Relaxed structures from a DFT study of Ge on Ir's site at the top of the slip by 1/6[11-2] on (111) in Ir (Fm-3m)

They can include metastable forms and reference structures, such as a clean host or a free molecule. Learned potentials proposed many of the starting structures, and made any amorphous part.

A guest at one site (GeIr119), relaxed in r2SCAN with the slip held:
120
Lattice="8.1569 -4.7094 0 0 9.4187 0 -0.571 1.2401 22.2693" pbc="T T T"
Ir 5.439 -1.571 1.074
Ir 1.36 0.785 1.074
Ir 4.078 0.785 1.075
Ir 6.797 0.785 1.075
Ir -0.003 3.14 1.078
Ir 2.719 3.139 1.075
Ir 5.439 3.14 1.077
Ir 1.359 5.495 1.074
Ir 4.078 5.494 1.074
Ir 6.797 5.493 1.075
Ir -0.001 7.849 1.073
Ir 2.719 7.848 1.079
Ir 4.077 -0.785 3.292
Ir 6.793 -0.783 3.303
Ir 0.001 1.571 3.291
Ir 2.72 1.57 3.3
Ir 5.437 1.572 3.293
Ir 1.36 3.925 3.292
Ir 4.08 3.923 3.293
Ir 6.801 3.926 3.303
Ir 0 6.278 3.293
Ir 2.719 6.275 3.304
Ir 5.438 6.278 3.292
Ir 1.36 8.634 3.291
Ir 6.799 -2.361 5.517
Ir 2.72 0 5.516
Ir 5.443 0 5.51
Ir 1.36 2.357 5.516
Ir 4.08 2.355 5.519
Ir 6.795 2.35 5.521
Ir 0.003 4.71 5.518
Ir 2.721 4.713 5.51
Ir 5.434 4.71 5.522
Ir 1.356 7.069 5.517
Ir 4.081 7.068 5.517
Ir -0.007 9.414 5.503
Ir 5.443 -1.57 7.73
Ir 1.354 0.782 7.707
Ir 4.074 0.786 7.74
Ir 6.798 0.783 7.737
Ir 0.005 3.139 7.735
Ir 2.717 3.137 7.739
Ir 5.431 3.135 7.747
Ir 1.364 5.5 7.73
Ir 4.078 5.494 7.736
Ir 6.801 5.491 7.737
Ir -0.001 7.853 7.737
Ir 2.721 7.854 7.736
Ir 4.081 -0.824 9.924
Ir 6.788 -0.789 9.94
Ir 0.021 1.576 9.935
Ir 1.325 3.946 9.922
Ir 6.802 3.926 9.943
Ir 0.002 6.283 9.941
Ir 2.713 6.273 9.939
Ir 5.441 6.279 9.939
Ir 1.376 8.652 9.938
Ge 2.735 1.577 9.969
Ir 5.426 1.57 9.953
Ir 4.072 3.914 9.952
Ir 3.518 0.453 12.242
Ir 2.154 2.818 12.236
Ir 4.864 -1.898 12.26
Ir 7.583 -1.896 12.262
Ir 0.778 0.45 12.262
Ir 6.229 0.455 12.266
Ir 4.869 2.81 12.276
Ir 7.582 2.813 12.265
Ir 0.788 5.16 12.261
Ir 3.508 5.169 12.265
Ir 6.226 5.16 12.265
Ir 2.148 7.515 12.262
Ir 7.587 -3.465 14.465
Ir 3.504 -1.115 14.469
Ir 6.223 -1.116 14.468
Ir 2.148 1.241 14.451
Ir 4.868 1.242 14.471
Ir 7.584 1.24 14.467
Ir 0.788 3.593 14.471
Ir 3.507 3.593 14.47
Ir 6.231 3.598 14.475
Ir 2.145 5.947 14.467
Ir 4.868 5.948 14.468
Ir 0.793 8.304 14.466
Ir 6.226 -2.684 16.685
Ir 2.147 -0.327 16.682
Ir 4.867 -0.33 16.684
Ir 7.59 -0.333 16.677
Ir 0.79 2.023 16.683
Ir 3.506 2.024 16.68
Ir 6.225 2.025 16.685
Ir 2.149 4.379 16.685
Ir 4.867 4.38 16.684
Ir 7.586 4.38 16.684
Ir 0.789 6.733 16.684
Ir 3.505 6.739 16.676
Ir 4.867 -1.9 18.904
Ir 7.585 -1.899 18.905
Ir 0.789 0.455 18.904
Ir 3.508 0.455 18.905
Ir 6.227 0.455 18.905
Ir 2.149 2.81 18.904
Ir 4.867 2.81 18.903
Ir 7.586 2.81 18.904
Ir 0.788 5.164 18.905
Ir 3.508 5.166 18.903
Ir 6.225 5.165 18.906
Ir 2.148 7.521 18.906
Ir 7.586 -3.469 21.124
Ir 3.508 -1.115 21.126
Ir 6.228 -1.115 21.124
Ir 2.148 1.241 21.124
Ir 4.866 1.241 21.127
Ir 7.586 1.24 21.125
Ir 0.79 3.595 21.123
Ir 3.507 3.593 21.123
Ir 6.225 3.595 21.125
Ir 2.147 5.95 21.123
Ir 4.867 5.95 21.125
Ir 0.789 8.304 21.125

A guest at one site (GeIr119), relaxed in r2SCAN with the slip held:
120
Lattice="8.1569 -4.7094 0 0 9.4187 0 -0.571 1.2401 22.2693" pbc="T T T"
Ir 5.433 -1.568 1.083
Ir 1.36 0.785 1.077
Ir 4.079 0.787 1.072
Ir 6.798 0.785 1.074
Ir 0 3.14 1.071
Ir 2.72 3.139 1.072
Ir 5.442 3.142 1.085
Ir 1.359 5.49 1.084
Ir 4.078 5.494 1.074
Ir 6.797 5.495 1.071
Ir 0 7.848 1.071
Ir 2.718 7.848 1.071
Ir 4.08 -0.786 3.29
Ir 6.803 -0.786 3.296
Ir 0.001 1.57 3.293
Ir 2.717 1.568 3.295
Ir 5.434 1.566 3.296
Ir 1.36 3.927 3.289
Ir 4.073 3.924 3.298
Ir 6.795 3.923 3.288
Ir -0.002 6.284 3.296
Ir 2.721 6.283 3.296
Ir 5.441 6.276 3.295
Ir 1.36 8.635 3.293
Ir 6.802 -2.357 5.52
Ir 2.718 0.001 5.515
Ir 5.44 -0.005 5.516
Ir 1.36 2.357 5.515
Ir 4.075 2.352 5.522
Ir 6.794 2.354 5.516
Ir 0.002 4.713 5.517
Ir 2.716 4.713 5.516
Ir 5.436 4.706 5.516
Ir 1.36 7.068 5.52
Ir 4.082 7.065 5.517
Ir -0.001 9.417 5.511
Ir 5.438 -1.568 7.736
Ir 4.074 0.783 7.735
Ir 6.797 0.785 7.733
Ir 0.004 3.138 7.733
Ir 2.716 3.137 7.734
Ir 5.44 3.141 7.732
Ir 1.361 5.494 7.736
Ir 4.077 5.494 7.734
Ir 6.799 5.493 7.728
Ir -0.001 7.85 7.728
Ir 2.719 7.853 7.735
Ge 1.36 0.786 7.774
Ir 4.069 -0.781 9.938
Ir 6.79 -0.786 9.937
Ir -0.001 1.563 9.94
Ir 2.734 1.58 9.95
Ir 5.441 1.574 9.938
Ir 1.359 3.914 9.937
Ir 4.085 3.926 9.939
Ir 6.803 3.928 9.932
Ir 0 6.275 9.937
Ir 2.714 6.275 9.939
Ir 5.434 6.282 9.936
Ir 1.354 8.634 9.939
Ir 4.866 -1.898 12.262
Ir 7.586 -1.898 12.264
Ir 0.793 0.459 12.253
Ir 3.507 0.451 12.266
Ir 6.225 0.46 12.261
Ir 2.145 2.811 12.266
Ir 4.862 2.807 12.264
Ir 7.586 2.81 12.257
Ir 0.789 5.163 12.263
Ir 3.51 5.16 12.261
Ir 6.226 5.166 12.256
Ir 2.15 7.518 12.265
Ir 7.586 -3.471 14.465
Ir 3.507 -1.116 14.472
Ir 6.228 -1.115 14.462
Ir 2.147 1.239 14.467
Ir 4.866 1.24 14.467
Ir 7.586 1.241 14.464
Ir 0.787 3.596 14.471
Ir 3.508 3.595 14.468
Ir 6.228 3.596 14.467
Ir 4.868 5.948 14.464
Ir 2.149 5.952 14.462
Ir 0.786 8.304 14.464
Ir 6.226 -2.684 16.682
Ir 2.148 -0.33 16.684
Ir 4.867 -0.329 16.684
Ir 7.586 -0.329 16.682
Ir 0.789 2.024 16.684
Ir 3.509 2.026 16.681
Ir 6.227 2.024 16.682
Ir 2.147 4.379 16.682
Ir 4.867 4.381 16.684
Ir 7.585 4.379 16.681
Ir 0.788 6.735 16.684
Ir 3.507 6.734 16.682
Ir 4.868 -1.9 18.905
Ir 7.587 -1.899 18.903
Ir 0.788 0.456 18.903
Ir 3.507 0.456 18.906
Ir 6.227 0.456 18.906
Ir 2.147 2.809 18.903
Ir 4.866 2.81 18.906
Ir 7.586 2.809 18.906
Ir 0.789 5.165 18.904
Ir 3.508 5.165 18.906
Ir 6.226 5.164 18.905
Ir 2.148 7.519 18.906
Ir 7.586 -3.469 21.123
Ir 3.509 -1.114 21.124
Ir 6.225 -1.114 21.126
Ir 2.147 1.241 21.123
Ir 4.867 1.24 21.125
Ir 7.586 1.241 21.125
Ir 0.788 3.595 21.124
Ir 3.508 3.595 21.127
Ir 6.226 3.596 21.124
Ir 2.148 5.949 21.124
Ir 4.867 5.949 21.125
Ir 0.789 8.302 21.126

A guest at one site (GeIr119), relaxed in r2SCAN with the slip held:
120
Lattice="8.1569 -4.7094 0 0 9.4187 0 -0.571 1.2401 22.2693" pbc="T T T"
Ir 5.44 -1.574 1.077
Ir 1.36 0.786 1.072
Ir 4.081 0.783 1.068
Ir 6.802 0.784 1.077
Ir 0 3.14 1.072
Ir 2.719 3.139 1.074
Ir 5.435 3.135 1.076
Ir 1.36 5.497 1.068
Ir 4.073 5.494 1.077
Ir 6.794 5.492 1.069
Ir -0.002 7.853 1.077
Ir 2.721 7.854 1.077
Ir 4.083 -0.784 3.297
Ir 6.801 -0.787 3.298
Ir -0.001 1.568 3.288
Ir 2.719 1.569 3.289
Ir 5.439 1.566 3.297
Ir 1.36 3.928 3.289
Ir 4.076 3.921 3.299
Ir 6.793 3.926 3.296
Ir 0.002 6.283 3.297
Ir 2.717 6.281 3.296
Ir 5.436 6.275 3.296
Ir 1.36 8.637 3.299
Ir 6.802 -2.354 5.517
Ir 2.718 0.004 5.517
Ir 5.439 -0.001 5.517
Ge 1.354 2.352 5.512
Ir 4.075 2.355 5.518
Ir 6.798 2.356 5.519
Ir 0.002 4.706 5.515
Ir 2.718 4.706 5.516
Ir 5.437 4.709 5.517
Ir 1.359 7.065 5.517
Ir 4.079 7.064 5.518
Ir 0.002 9.422 5.517
Ir 5.437 -1.565 7.733
Ir 1.358 0.784 7.74
Ir 4.075 0.786 7.73
Ir 6.794 0.784 7.733
Ir 0.001 3.137 7.741
Ir 2.717 3.139 7.736
Ir 5.439 3.144 7.732
Ir 1.359 5.491 7.729
Ir 4.082 5.493 7.733
Ir 6.801 5.497 7.731
Ir 0.003 7.846 7.734
Ir 2.717 7.847 7.733
Ir 4.073 -0.786 9.938
Ir 6.803 -0.779 9.945
Ir -0.006 1.567 9.945
Ir 2.72 1.57 9.943
Ir 5.437 1.574 9.936
Ir 1.359 3.924 9.943
Ir 4.07 3.921 9.942
Ir 6.8 3.925 9.938
Ir -0.004 6.274 9.939
Ir 2.723 6.275 9.935
Ir 5.44 6.281 9.939
Ir 1.368 8.637 9.945
Ir 4.868 -1.901 12.262
Ir 7.586 -1.898 12.267
Ir 0.789 0.454 12.266
Ir 3.509 0.456 12.265
Ir 6.226 0.45 12.253
Ir 2.146 2.809 12.261
Ir 4.869 2.812 12.262
Ir 7.585 2.81 12.263
Ir 0.791 5.165 12.265
Ir 3.509 5.164 12.262
Ir 6.227 5.166 12.26
Ir 2.142 7.522 12.253
Ir 7.584 -3.47 14.467
Ir 3.506 -1.115 14.463
Ir 6.225 -1.114 14.467
Ir 2.149 1.24 14.468
Ir 4.868 1.241 14.466
Ir 7.584 1.239 14.464
Ir 0.79 3.596 14.468
Ir 3.508 3.595 14.465
Ir 6.227 3.595 14.466
Ir 2.149 5.949 14.464
Ir 4.866 5.95 14.468
Ir 0.789 8.304 14.469
Ir 6.227 -2.684 16.684
Ir 2.148 -0.329 16.685
Ir 4.867 -0.33 16.684
Ir 7.587 -0.33 16.682
Ir 0.788 2.025 16.681
Ir 3.507 2.026 16.685
Ir 6.227 2.025 16.683
Ir 2.147 4.379 16.683
Ir 4.867 4.379 16.684
Ir 7.586 4.379 16.685
Ir 0.788 6.734 16.683
Ir 3.508 6.735 16.683
Ir 4.866 -1.901 18.905
Ir 7.586 -1.899 18.904
Ir 0.789 0.454 18.907
Ir 3.508 0.456 18.905
Ir 6.225 0.456 18.906
Ir 2.148 2.811 18.903
Ir 4.868 2.809 18.905
Ir 7.586 2.811 18.905
Ir 0.789 5.165 18.905
Ir 3.509 5.165 18.908
Ir 6.225 5.164 18.904
Ir 2.148 7.52 18.903
Ir 7.586 -3.47 21.12
Ir 3.507 -1.115 21.124
Ir 6.226 -1.114 21.121
Ir 2.148 1.24 21.12
Ir 4.864 1.242 21.132
Ir 7.586 1.24 21.12
Ir 0.788 3.595 21.126
Ir 3.507 3.596 21.121
Ir 6.226 3.594 21.124
Ir 2.148 5.949 21.121
Ir 4.871 5.952 21.132
Ir 0.789 8.301 21.133

A guest at one site (GeIr119), relaxed in r2SCAN with the slip held:
120
Lattice="8.1569 -4.7094 0 0 9.4187 0 -0.571 1.2401 22.2693" pbc="T T T"
Ir 5.442 -1.569 1.076
Ir 1.358 0.784 1.07
Ir 4.079 0.785 1.069
Ir 6.798 0.78 1.076
Ir 0.004 3.137 1.078
Ir 2.72 3.142 1.07
Ir 5.434 3.137 1.079
Ir 1.362 5.498 1.076
Ir 4.075 5.497 1.075
Ir 6.796 5.491 1.077
Ir -0.004 7.85 1.076
Ir 2.719 7.854 1.079
Ir 4.076 -0.781 3.297
Ir 6.797 -0.785 3.295
Ir 0.003 1.57 3.294
Ge 2.72 1.57 3.295
Ir 5.435 1.57 3.296
Ir 1.36 3.921 3.294
Ir 4.077 3.921 3.295
Ir 6.798 3.925 3.295
Ir 0 6.28 3.296
Ir 2.719 6.279 3.295
Ir 5.438 6.278 3.295
Ir 1.361 8.637 3.295
Ir 6.798 -2.351 5.517
Ir 2.72 -0.004 5.524
Ir 5.433 0.002 5.515
Ir 1.359 2.356 5.523
Ir 4.079 2.355 5.524
Ir 6.798 2.358 5.517
Ir -0.005 4.709 5.516
Ir 2.719 4.705 5.513
Ir 5.441 4.709 5.517
Ir 1.362 7.063 5.517
Ir 4.076 7.061 5.516
Ir 0.004 9.421 5.514
Ir 5.433 -1.57 7.732
Ir 1.362 0.787 7.736
Ir 4.077 0.784 7.737
Ir 6.794 0.789 7.732
Ir -0.005 3.141 7.741
Ir 2.717 3.138 7.736
Ir 5.445 3.144 7.74
Ir 1.358 5.49 7.732
Ir 4.08 5.489 7.732
Ir 6.801 5.499 7.733
Ir 0.005 7.849 7.733
Ir 2.718 7.845 7.742
Ir 4.08 -0.785 9.943
Ir 6.801 -0.787 9.93
Ir 0 1.567 9.943
Ir 2.72 1.571 9.937
Ir 5.437 1.569 9.941
Ir 1.36 3.926 9.942
Ir 4.077 3.924 9.942
Ir 6.793 3.923 9.929
Ir 0.001 6.278 9.941
Ir 2.719 6.283 9.93
Ir 5.437 6.28 9.94
Ir 1.358 8.635 9.944
Ir 4.867 -1.9 12.263
Ir 7.585 -1.899 12.262
Ir 0.788 0.455 12.263
Ir 3.507 0.455 12.263
Ir 6.228 0.455 12.261
Ir 2.147 2.808 12.262
Ir 4.869 2.81 12.261
Ir 7.585 2.81 12.26
Ir 0.788 5.166 12.263
Ir 3.508 5.166 12.259
Ir 6.226 5.164 12.262
Ir 2.148 7.52 12.264
Ir 7.585 -3.469 14.467
Ir 3.507 -1.115 14.468
Ir 6.227 -1.114 14.467
Ir 2.148 1.241 14.465
Ir 4.866 1.241 14.467
Ir 7.586 1.24 14.468
Ir 0.79 3.595 14.465
Ir 3.506 3.594 14.464
Ir 6.227 3.595 14.467
Ir 2.148 5.949 14.466
Ir 4.868 5.95 14.468
Ir 0.789 8.303 14.468
Ir 6.226 -2.685 16.684
Ir 2.148 -0.331 16.685
Ir 4.868 -0.329 16.683
Ir 7.584 -0.329 16.684
Ir 0.789 2.025 16.683
Ir 3.507 2.025 16.682
Ir 6.226 2.025 16.683
Ir 2.148 4.379 16.682
Ir 4.868 4.38 16.685
Ir 7.585 4.38 16.682
Ir 0.789 6.735 16.683
Ir 3.507 6.734 16.682
Ir 4.867 -1.9 18.904
Ir 7.586 -1.899 18.901
Ir 0.789 0.454 18.901
Ir 3.506 0.455 18.9
Ir 6.223 0.457 18.913
Ir 2.148 2.81 18.906
Ir 4.867 2.811 18.901
Ir 7.586 2.81 18.904
Ir 0.788 5.164 18.901
Ir 3.508 5.164 18.901
Ir 6.23 5.167 18.913
Ir 2.148 7.516 18.913
Ir 7.582 -3.471 21.117
Ir 3.509 -1.109 21.126
Ir 6.229 -1.12 21.126
Ir 2.149 1.241 21.122
Ir 4.87 1.239 21.116
Ir 7.591 1.24 21.126
Ir 0.789 3.595 21.122
Ir 3.507 3.594 21.123
Ir 6.223 3.59 21.125
Ir 4.862 5.949 21.126
Ir 2.148 5.953 21.117
Ir 0.786 8.309 21.127

A guest at one site (GeIr119), relaxed in r2SCAN with the slip held:
120
Lattice="8.1569 -4.7094 0 0 9.4187 0 -0.571 1.2401 22.2693" pbc="T T T"
Ir 5.438 -1.57 1.076
Ge 1.36 0.785 1.076
Ir 4.075 0.785 1.075
Ir 6.798 0.784 1.075
Ir 0.001 3.137 1.074
Ir 2.716 3.136 1.075
Ir 5.438 3.14 1.076
Ir 1.36 5.494 1.075
Ir 4.078 5.494 1.075
Ir 6.801 5.494 1.076
Ir 0.002 7.853 1.076
Ir 2.718 7.852 1.077
Ir 4.074 -0.783 3.292
Ir 6.792 -0.785 3.294
Ir 0 1.569 3.302
Ir 2.721 1.571 3.302
Ir 5.439 1.574 3.295
Ir 1.359 3.92 3.291
Ir 4.082 3.924 3.295
Ir 6.801 3.927 3.292
Ir 0.003 6.277 3.294
Ir 2.717 6.275 3.294
Ir 5.437 6.284 3.294
Ir 1.359 8.631 3.301
Ir 6.794 -2.353 5.524
Ir 2.719 0 5.52
Ir 5.435 0.004 5.516
Ir 1.359 2.354 5.519
Ir 4.081 2.356 5.525
Ir 6.803 2.355 5.516
Ir -0.002 4.705 5.515
Ir 2.721 4.705 5.515
Ir 5.441 4.714 5.516
Ir 1.359 7.061 5.524
Ir 4.073 7.065 5.515
Ir 0 9.42 5.519
Ir 5.441 -1.571 7.726
Ir 1.359 0.785 7.731
Ir 4.08 0.784 7.739
Ir 6.797 0.785 7.735
Ir 0 3.14 7.737
Ir 2.719 3.14 7.738
Ir 5.433 3.137 7.726
Ir 1.36 5.498 7.726
Ir 4.078 5.494 7.734
Ir 6.797 5.494 7.737
Ir -0.001 7.849 7.738
Ir 2.719 7.849 7.738
Ir 4.077 -0.788 9.938
Ir 6.797 -0.785 9.939
Ir 0.002 1.57 9.938
Ir 2.719 1.57 9.938
Ir 5.438 1.571 9.939
Ir 1.357 3.925 9.936
Ir 4.079 3.924 9.941
Ir 6.798 3.926 9.936
Ir 0.002 6.278 9.94
Ir 2.719 6.279 9.939
Ir 5.438 6.28 9.938
Ir 1.359 8.635 9.938
Ir 4.868 -1.9 12.261
Ir 7.587 -1.9 12.26
Ir 0.787 0.455 12.26
Ir 3.507 0.457 12.264
Ir 6.227 0.456 12.262
Ir 2.15 2.809 12.262
Ir 4.866 2.81 12.263
Ir 7.586 2.81 12.262
Ir 0.788 5.164 12.261
Ir 3.506 5.164 12.262
Ir 6.226 5.165 12.261
Ir 2.149 7.52 12.262
Ir 7.586 -3.469 14.465
Ir 3.508 -1.115 14.466
Ir 6.224 -1.114 14.468
Ir 2.148 1.241 14.466
Ir 4.868 1.24 14.467
Ir 7.586 1.24 14.467
Ir 0.789 3.594 14.465
Ir 3.511 3.597 14.47
Ir 6.226 3.595 14.465
Ir 2.147 5.95 14.465
Ir 4.866 5.949 14.466
Ir 0.788 8.302 14.468
Ir 6.227 -2.684 16.679
Ir 2.147 -0.33 16.679
Ir 4.864 -0.327 16.691
Ir 7.586 -0.33 16.678
Ir 0.788 2.025 16.685
Ir 3.508 2.026 16.679
Ir 6.226 2.025 16.682
Ir 2.148 4.38 16.68
Ir 4.871 4.382 16.691
Ir 7.587 4.379 16.679
Ir 0.789 6.731 16.691
Ir 3.507 6.734 16.682
Ir 4.87 -1.904 18.906
Ir 7.586 -1.9 18.902
Ir 0.788 0.457 18.902
Ir 3.511 0.453 18.897
Ir 6.232 0.455 18.907
Ir 2.148 2.809 18.903
Ir 4.864 2.806 18.906
Ir 7.584 2.815 18.907
Ir 0.788 5.169 18.898
Ir 3.502 5.164 18.907
Ir 6.223 5.163 18.897
Ir 2.15 7.525 18.907
Ir 7.585 -3.47 21.119
Ir 3.512 -1.114 21.125
Ir 6.231 -1.117 21.128
Ir 2.148 1.241 21.119
Ir 4.868 1.236 21.125
Ir 7.588 1.243 21.125
Ir 0.789 3.597 21.119
Ir 3.504 3.592 21.128
Ir 6.222 3.596 21.125
Ir 4.865 5.946 21.125
Ir 2.145 5.951 21.125
Ir 0.789 8.309 21.129
